Relaxed crystal structures

TlCdSbS3 (Pmn21), relaxed in r2SCAN:
{"group": "Pmn2_1", "cell": {"a": 8.459, "b": 8.856, "c": 9.332}, "sites": [["Tl", "2a", 0, 0.103, 0.99], ["Tl", "2a", 0, 0.4232, 0.7507], ["Sb", "2a", 0, 0.9173, 0.5858], ["Sb", "2a", 0, 0.517, 0.1988], ["Cd", "4b", 0.2406, 0.2594, 0.4535], ["S", "2a", 0, 0.256, 0.2926], ["S", "2a", 0, 0.7703, 0.8109], ["S", "4b", 0.2247, 0.0737, 0.6569], ["S", "4b", 0.2781, 0.532, 0.539]]}

RbCdAsTe3 (Pmn21), relaxed in r2SCAN:
{"group": "Pmn2_1", "cell": {"a": 9.421, "b": 9.774, "c": 10.402}, "sites": [["Rb", "2a", 0, 0.1022, 0.99], ["Rb", "2a", 0, 0.4149, 0.736], ["As", "2a", 0, 0.9551, 0.6167], ["As", "2a", 0, 0.4975, 0.1872], ["Cd", "4b", 0.2467, 0.2711, 0.4625], ["Te", "2a", 0, 0.2561, 0.3048], ["Te", "2a", 0, 0.7772, 0.8096], ["Te", "4b", 0.2241, 0.0998, 0.6819], ["Te", "4b", 0.2847, 0.5505, 0.5345]]}

TlCdAsSe3 (Pmn21), relaxed in r2SCAN:
{"group": "Pmn2_1", "cell": {"a": 8.667, "b": 9.033, "c": 9.528}, "sites": [["Tl", "2a", 0, 0.0969, 0.99], ["Tl", "2a", 0, 0.4214, 0.7474], ["As", "2a", 0, 0.9413, 0.6082], ["As", "2a", 0, 0.4975, 0.1875], ["Cd", "4b", 0.2411, 0.2672, 0.4621], ["Se", "2a", 0, 0.2524, 0.2938], ["Se", "2a", 0, 0.7744, 0.8093], ["Se", "4b", 0.2221, 0.0847, 0.6771], ["Se", "4b", 0.2827, 0.5485, 0.5374]]}

TlCuCd2As2Se6 (I-42m), relaxed in r2SCAN:
{"group": "I-42m", "cell": {"a": 10.394, "c": 11.92}, "sites": [["Tl", "4e", 0, 0, 0.3519], ["Cu", "4d", 0, 0.5, 0.25], ["Cd", "8f", 0.2913, 0, 0], ["As", "8i", 0.2597, 0.2597, 0.2564], ["Se", "16j", 0.0847, 0.3327, 0.3725], ["Se", "8i", 0.1247, 0.1247, 0.1372]]}

TlCuCd2Sb2Se6 (I-42m), relaxed in r2SCAN:
{"group": "I-42m", "cell": {"a": 10.636, "c": 12.1}, "sites": [["Tl", "4e", 0, 0, 0.3475], ["Cu", "4d", 0, 0.5, 0.25], ["Cd", "8f", 0.2889, 0, 0], ["Sb", "8i", 0.2677, 0.2677, 0.25], ["Se", "16j", 0.0856, 0.3402, 0.3748], ["Se", "8i", 0.1222, 0.1222, 0.1326]]}

TlCuCd2Sb2Se4S2 (I-42m), relaxed in r2SCAN:
{"group": "I-42m", "cell": {"a": 10.628, "c": 11.701}, "sites": [["Tl", "4e", 0, 0, 0.3446], ["Cu", "4d", 0, 0.5, 0.25], ["Cd", "8f", 0.2775, 0, 0], ["Sb", "8i", 0.264, 0.264, 0.2414], ["Se", "16j", 0.0893, 0.3406, 0.3762], ["S", "8i", 0.1222, 0.1222, 0.1328]]}

TlCuCd2Sb2Se4S2 (I-4), relaxed in r2SCAN:
{"group": "I-4", "cell": {"a": 10.441, "c": 12.059}, "sites": [["Tl", "4e", 0, 0, 0.3491], ["Cu", "2c", 0, 0.5, 0.25], ["Cu", "2d", 0, 0.5, 0.75], ["Cd", "8g", 0.2945, 0.0041, -0.0021], ["Sb", "8g", 0.2664, 0.2722, 0.2536], ["S", "8g", 0.0883, 0.3462, 0.3678], ["Se", "8g", 0.3363, 0.0836, 0.3777], ["Se", "8g", 0.1233, 0.1238, 0.1322]]}

TlCuCd2Sb2Se2S4 (I-42m), relaxed in r2SCAN:
{"group": "I-42m", "cell": {"a": 10.238, "c": 12.035}, "sites": [["Tl", "4e", 0, 0, 0.3504], ["Cu", "4d", 0, 0.5, 0.25], ["Cd", "8f", 0.301, 0, 0], ["Sb", "8i", 0.271, 0.271, 0.2573], ["S", "16j", 0.0859, 0.342, 0.3705], ["Se", "8i", 0.1252, 0.1252, 0.1314]]}

TlCuCd2Sb2Se2S4 (I-4), relaxed in r2SCAN:
{"group": "I-4", "cell": {"a": 10.425, "c": 11.668}, "sites": [["Tl", "4e", 0, 0, 0.3467], ["Cu", "2c", 0, 0.5, 0.25], ["Cu", "2d", 0, 0.5, 0.75], ["Cd", "8g", 0.2829, 0.0045, -0.0016], ["Sb", "8g", 0.2628, 0.2684, 0.2454], ["S", "8g", 0.0917, 0.3465, 0.369], ["Se", "8g", 0.3363, 0.087, 0.3795], ["S", "8g", 0.1227, 0.1241, 0.1327]]}

TlCuCd2Sb2Se2S4 (Pmn21), relaxed in r2SCAN:
{"group": "Pmn2_1", "cell": {"a": 8.606, "b": 9.119, "c": 9.29}, "sites": [["Tl", "2a", 0, 0.1054, 0.975], ["Cu", "2a", 0, 0.5077, 0.9601], ["Sb", "2a", 0, 0.9066, 0.5998], ["Sb", "2a", 0, 0.515, 0.2411], ["Cd", "4b", 0.2292, 0.2518, 0.4944], ["Se", "2a", 0, 0.2414, 0.307], ["Se", "2a", 0, 0.7544, 0.84], ["S", "4b", 0.2212, 0.0539, 0.6782], ["S", "4b", 0.273, 0.5204, 0.5693]]}
